Relaxed point defects in GeSn3O8 (P2)

Each is one defect in a periodic cell, named by the atoms that it adds and removes. Nearby atoms may have rearranged, and its site needn't be the most stable one. Unless it was free, the lattice is the bulk crystal's, which may come from another functional.

Sn in place of one O atom (Ge8O63Sn25, charge +4), loosely relaxed in r2SCAN:
96
Lattice="9.2684 -5.6379 -0.0762 -9.2684 -5.6379 0.0762 0.138 -5.6379 -10.2433" pbc="T T T"
Sn -2.194 -7.514 -10.22
O 1.232 -14.668 -9.538
O 5.844 -11.752 -9.493
O 1.25 -9.078 -9.484
O 5.908 -9.067 -9.541
O -3.473 -11.78 -9.375
O 1.193 -11.745 -9.403
O -3.344 -9.095 -9.385
O 1.196 -6.099 -9.361
O -0.921 -10.621 -8.68
O 3.757 -10.629 -8.745
O 3.465 -13.43 -8.596
O -5.534 -10.627 -8.639
O 8.445 -10.566 -8.64
O 3.425 -7.844 -8.58
O -1.2 -13.447 -8.53
O -1.195 -7.817 -8.489
Sn -6.893 -9.366 -7.869
Sn 4.803 -12.158 -7.79
Sn 2.384 -9.484 -7.811
Sn 6.968 -9.392 -7.846
Sn -4.572 -12.179 -7.688
Sn 0.092 -12.157 -7.709
Sn -2.211 -9.447 -7.672
Sn 0.095 -6.566 -7.707
O 5.922 -7.841 -6.904
O 1.365 -13.521 -6.843
O 5.855 -10.679 -6.763
O -3.259 -7.861 -6.793
O 1.379 -7.845 -6.839
O -3.536 -10.653 -6.656
O 1.138 -10.669 -6.694
O 3.747 -11.835 -6.072
O 3.592 -9.259 -6.08
O 8.113 -8.933 -6.143
O -1.031 -11.765 -6.014
O 3.623 -6.358 -5.951
O -1.07 -9.097 -5.943
O -0.836 -6.005 -5.901
O -5.728 -9.206 -5.829
Sn 2.088 -5.082 -5.592
Ge 4.766 -10.429 -5.196
Sn 6.933 -7.426 -5.214
Ge 0.018 -10.416 -5.126
Sn 2.436 -7.956 -5.089
Sn -2.193 -7.499 -5.111
Sn -6.858 -7.352 -5.12
Ge -4.341 -10.262 -5.044
Ge -0.557 -4.438 -4.912
O 5.907 -9.159 -4.405
O 1.083 -3.709 -4.395
O 1.003 -11.905 -4.308
O 1.286 -6.43 -4.292
O -3.505 -6.194 -4.263
O 5.715 -6.11 -4.294
O 1.217 -9.305 -4.225
O -3.355 -9.034 -4.218
O 3.531 -4.989 -3.716
O -1.056 -10.697 -3.555
O 3.631 -10.72 -3.642
O 8.056 -7.962 -3.576
O 3.512 -8.005 -3.403
O -5.93 -7.875 -3.417
O -1.161 -7.863 -3.421
O -1.149 -5.085 -3.4
Sn -0.04 -12.197 -2.558
Sn 0.092 -6.584 -2.558
Sn 4.594 -6.516 -2.617
Sn 2.404 -9.553 -2.476
Sn -2.237 -9.424 -2.504
Sn -4.612 -6.562 -2.544
Sn 2.37 -3.767 -2.5
Sn -2.404 -3.747 -2.481
O 1.362 -7.877 -1.766
O 5.934 -7.757 -1.792
O 1.266 -2.209 -1.754
O -3.302 -7.815 -1.725
O 5.61 -4.944 -1.708
O 1.011 -10.685 -1.574
O 1.035 -4.994 -1.642
O -3.625 -5.006 -1.548
O -1.002 -6.162 -0.861
O 8.205 -6.159 -0.892
O -5.714 -6.132 -0.853
O 3.555 -6.084 -0.934
O 3.489 -3.412 -0.857
O -1.163 -9.103 -0.798
O 3.495 -9.098 -0.801
O -1.186 -3.454 -0.831
Sn 2.317 -7.421 -0.069
Ge 4.639 -4.683 -0.086
Ge -0.032 -10.355 -0.014
Sn -2.316 -7.448 -0.01
Ge -4.619 -4.718 0.035
Ge -0.034 -4.707 -0.03
Sn 2.289 -1.82 -0.041

Sn in place of one O atom (Ge8O63Sn25, charge +6), loosely relaxed in r2SCAN:
96
Lattice="9.2684 -5.6379 -0.0762 -9.2684 -5.6379 0.0762 0.138 -5.6379 -10.2433" pbc="T T T"
Sn 2.472 -7.067 -10.256
Ge 0.035 -16.055 -10.21
Sn -2.084 -13.133 -10.206
Ge -0.485 -10.194 -10.036
O 5.689 -11.702 -9.486
O 1.252 -14.878 -9.352
O 1.118 -9.655 -9.4
O -3.328 -9.16 -9.418
O 5.993 -8.975 -9.352
O -3.4 -11.849 -9.32
O 1.015 -6.19 -9.319
O -5.643 -10.78 -8.753
O 8.206 -10.694 -8.739
O 3.493 -13.612 -8.578
O 3.33 -10.795 -8.562
O -1.161 -7.957 -8.586
O 3.333 -7.934 -8.644
O -1.042 -13.534 -8.517
O -1.11 -10.762 -8.476
Sn -4.585 -12.23 -7.652
Sn 4.647 -12.165 -7.719
Sn -2.344 -9.388 -7.573
Sn 7.102 -9.43 -7.625
Sn -0.042 -6.534 -7.616
Sn -6.832 -9.542 -7.521
Sn 2.324 -9.389 -7.495
Sn -0.072 -12.251 -7.402
O 1.439 -13.417 -6.924
O 6.044 -7.796 -6.911
O 5.637 -10.563 -6.832
O 1.282 -7.812 -6.829
O -3.27 -7.741 -6.844
O 1.002 -10.662 -6.664
O -3.619 -10.625 -6.688
O 1.021 -4.983 -6.693
O 3.59 -6.116 -6.057
O 3.637 -11.74 -6.011
O 8.193 -9.026 -5.956
O -5.732 -9.078 -5.861
O -1.138 -9.073 -5.909
O 3.535 -9.038 -5.937
O -1.066 -6.075 -5.934
O -1.074 -11.746 -5.794
Ge 4.69 -10.338 -5.195
Ge -4.573 -10.338 -5.086
Ge -0.004 -10.316 -5.063
Sn -2.252 -7.483 -5.093
Sn 6.935 -7.491 -5.125
Sn -6.889 -7.413 -5.093
Sn 2.355 -7.428 -5.136
Ge 0.036 -4.684 -5.087
O 1.165 -9.068 -4.359
O 5.81 -9.082 -4.376
O 1.176 -3.361 -4.366
O -3.414 -9.078 -4.273
O -3.467 -6.098 -4.294
O 1.095 -6.107 -4.296
O 5.685 -6.138 -4.332
O 1.14 -11.743 -4.208
O 3.728 -10.664 -3.601
O 3.653 -4.994 -3.572
O -0.915 -10.612 -3.455
O 3.307 -7.873 -3.43
O -5.831 -7.777 -3.394
O 7.986 -7.818 -3.429
O -0.919 -4.955 -3.448
O -1.259 -7.748 -3.333
Sn 2.286 -9.59 -2.752
Sn 2.37 -3.678 -2.791
Sn 4.61 -6.593 -2.669
Sn -2.224 -9.403 -2.606
Sn -4.454 -6.559 -2.603
Sn 0.126 -6.543 -2.567
Sn -2.347 -3.784 -2.623
Sn 0.047 -12.227 -2.526
O 5.836 -7.879 -1.761
O 1.251 -8.01 -1.701
O 5.812 -5.111 -1.738
O 1.262 -5.015 -1.746
O -3.335 -7.953 -1.611
O 1.391 -2.269 -1.59
O 1.155 -10.78 -1.467
O -3.332 -5.152 -1.52
O 3.629 -9.42 -1.067
O -5.437 -6.284 -0.863
O 8.197 -6.188 -0.914
O -1.228 -3.364 -0.887
O -1.186 -9.153 -0.785
O 3.47 -6.546 -0.844
O 3.64 -3.751 -0.81
O -0.714 -6.186 -0.605
Ge 5.201 -4.525 -0.19
Sn 2.482 -8.18 -0.115
Sn 2.359 -5.088 -0.112
Ge -4.472 -4.858 -0.004
Sn -2.415 -1.826 0.007

Sn in place of one O atom (Ge8O63Sn25, charge +3, atomic moments summing to 0.9 μB), loosely relaxed in r2SCAN:
96
Lattice="9.2684 -5.6379 -0.0762 -9.2684 -5.6379 0.0762 0.138 -5.6379 -10.2433" pbc="T T T"
O 1.23 -14.664 -9.537
O 5.837 -11.768 -9.475
O 1.254 -9.068 -9.468
O 5.906 -9.075 -9.546
O -3.461 -11.778 -9.368
O 1.193 -11.75 -9.407
O -3.352 -9.104 -9.407
O 1.203 -6.098 -9.354
O -5.522 -10.62 -8.662
O -0.918 -10.643 -8.691
O 3.746 -10.638 -8.736
O 3.453 -13.444 -8.605
O 8.446 -10.575 -8.628
O 3.433 -7.841 -8.56
O -1.199 -13.453 -8.521
O -1.216 -7.877 -8.543
Sn -6.899 -9.382 -7.854
Sn 6.941 -9.396 -7.853
Sn 4.771 -12.176 -7.771
Sn 2.385 -9.484 -7.799
Sn 0.06 -6.635 -7.76
Sn -4.582 -12.157 -7.68
Sn 0.108 -12.168 -7.698
Sn -2.231 -9.481 -7.697
O 1.371 -7.834 -6.851
O 5.902 -7.834 -6.904
O 1.378 -13.5 -6.818
O 5.803 -10.672 -6.778
O -3.312 -7.919 -6.82
O -3.527 -10.681 -6.652
O 1.123 -10.651 -6.702
O 3.575 -9.238 -6.071
O 8.034 -9.005 -6.136
O -1.036 -6.23 -6.055
O -1.004 -11.805 -5.993
O 3.718 -11.844 -6.042
O -1.099 -9.145 -5.958
O 3.549 -6.262 -5.959
O -5.694 -9.201 -5.817
Sn 2.01 -4.932 -5.474
Ge 4.749 -10.426 -5.193
Sn 6.95 -7.465 -5.213
Ge -0.51 -4.698 -5.178
Ge 0.022 -10.416 -5.123
Sn 2.433 -7.892 -5.109
Sn -2.269 -7.595 -5.114
Ge -4.378 -10.319 -5.045
Sn -6.861 -7.39 -5.031
O 5.88 -9.15 -4.398
O 1.041 -11.835 -4.272
O 1.209 -9.258 -4.252
O 1.274 -6.421 -4.266
O -3.486 -6.187 -4.275
O 5.701 -6.157 -4.314
O -3.371 -9.098 -4.205
O 1.338 -3.42 -4.234
O 3.556 -4.997 -3.674
O 3.648 -10.686 -3.628
O -1.048 -10.675 -3.543
O 8.033 -7.884 -3.539
O -1.07 -5.051 -3.523
O 3.489 -7.977 -3.414
O -1.187 -7.852 -3.422
O -5.808 -7.829 -3.356
Sn 0.079 -6.55 -2.573
Sn 4.606 -6.525 -2.614
Sn -0.024 -12.18 -2.549
Sn 2.383 -9.526 -2.506
Sn -2.235 -9.421 -2.488
Sn -4.558 -6.515 -2.534
Sn -2.333 -3.754 -2.539
Sn 2.401 -3.712 -2.484
O 1.338 -7.862 -1.77
O 5.922 -7.797 -1.806
O -3.289 -7.812 -1.706
O 5.628 -4.962 -1.689
O 1.294 -2.159 -1.71
O 1.014 -10.661 -1.565
O -3.576 -4.983 -1.556
O 1.051 -4.975 -1.633
O 8.209 -6.157 -0.878
O -1.005 -6.146 -0.876
O 3.569 -6.101 -0.922
O -1.169 -3.456 -0.852
O -1.164 -9.101 -0.781
O 3.487 -9.096 -0.828
O -5.678 -6.12 -0.84
O 3.499 -3.418 -0.819
Sn 2.309 -7.433 -0.076
Ge 4.64 -4.704 -0.073
Ge -0.03 -10.348 -0.003
Sn -2.303 -7.438 0
Ge -4.617 -4.712 0.015
Ge -0.015 -4.702 -0.036
Sn -2.353 -1.888 -0.009
Sn 2.32 -1.801 -0.023

Sn in place of one O atom (Ge8O63Sn25, charge +5, atomic moments summing to 0.7 μB), loosely relaxed in r2SCAN:
96
Lattice="9.2684 -5.6379 -0.0762 -9.2684 -5.6379 0.0762 0.138 -5.6379 -10.2433" pbc="T T T"
Ge 0.079 -16.061 -10.24
Sn -2.121 -13.158 -10.215
Ge -0.462 -10.161 -10.052
O 1.28 -14.895 -9.359
O 5.766 -11.736 -9.405
O 1.142 -9.484 -9.435
O -3.313 -9.163 -9.415
O 5.967 -9.035 -9.389
O 1.083 -6.242 -9.381
O -3.411 -11.851 -9.332
O -5.575 -10.72 -8.683
O 3.537 -10.671 -8.651
O 8.272 -10.688 -8.748
O -1.151 -7.951 -8.588
O 3.385 -7.915 -8.587
O 3.518 -13.588 -8.549
O -1.068 -13.532 -8.529
O -1.069 -10.743 -8.493
Sn 4.679 -12.173 -7.688
Sn 7.096 -9.448 -7.664
Sn 0.013 -6.541 -7.655
Sn -4.559 -12.205 -7.64
Sn -2.323 -9.386 -7.578
Sn -0.034 -12.254 -7.459
Sn -6.816 -9.536 -7.529
Sn 2.391 -9.39 -7.5
O 1.437 -13.442 -6.918
O 6.044 -7.814 -6.917
O 5.668 -10.582 -6.796
O -3.263 -7.768 -6.808
O 1.313 -7.825 -6.831
O 1.041 -10.662 -6.714
O -3.571 -10.633 -6.663
O 1.058 -5.005 -6.698
O 3.619 -11.731 -6.017
O 8.192 -9.054 -5.985
O -1.037 -6.11 -5.957
O 3.618 -6.119 -6.036
O -5.714 -9.076 -5.862
O -1.117 -9.08 -5.917
O 3.556 -9.043 -5.916
O -1.046 -11.761 -5.844
Ge 4.697 -10.345 -5.173
Ge -4.557 -10.333 -5.079
Ge 0.009 -10.324 -5.079
Sn -2.24 -7.489 -5.074
Sn 6.956 -7.498 -5.148
Sn -6.888 -7.437 -5.086
Sn 2.36 -7.427 -5.13
Ge 0.035 -4.703 -5.109
O 1.179 -9.08 -4.36
O 5.813 -9.082 -4.376
O 1.185 -3.396 -4.379
O 1.117 -11.755 -4.251
O -3.408 -9.086 -4.256
O -3.497 -6.122 -4.276
O 1.084 -6.119 -4.29
O 5.715 -6.136 -4.326
O 3.699 -10.657 -3.59
O 3.657 -4.994 -3.58
O -0.961 -10.617 -3.492
O 7.996 -7.831 -3.453
O -0.958 -4.971 -3.481
O 3.33 -7.857 -3.429
O -5.847 -7.796 -3.379
O -1.259 -7.782 -3.326
Sn 2.354 -3.715 -2.769
Sn 2.293 -9.54 -2.717
Sn 4.638 -6.568 -2.665
Sn 0.027 -12.199 -2.553
Sn -2.255 -9.423 -2.56
Sn -4.508 -6.542 -2.569
Sn 0.084 -6.536 -2.566
Sn -2.358 -3.785 -2.622
O 5.86 -7.867 -1.771
O 1.286 -7.942 -1.715
O 5.729 -5.054 -1.66
O 1.199 -5.012 -1.749
O 1.336 -2.261 -1.673
O -3.354 -7.918 -1.628
O 1.09 -10.716 -1.538
O -3.412 -5.112 -1.52
O 3.583 -9.363 -1.009
O 8.187 -6.173 -0.929
O -1.233 -3.349 -0.901
O -1.159 -9.129 -0.795
O 3.629 -6.442 -0.841
O -5.534 -6.273 -0.827
O 3.43 -3.757 -0.749
O -0.802 -6.148 -0.639
Sn 2.453 -8.066 -0.073
Ge 4.983 -4.625 -0.084
Sn 2.183 -5.279 -0.036
Ge -4.529 -4.844 0.026
Sn -2.408 -1.821 0.006
Sn 2.333 -1.698 -0.031
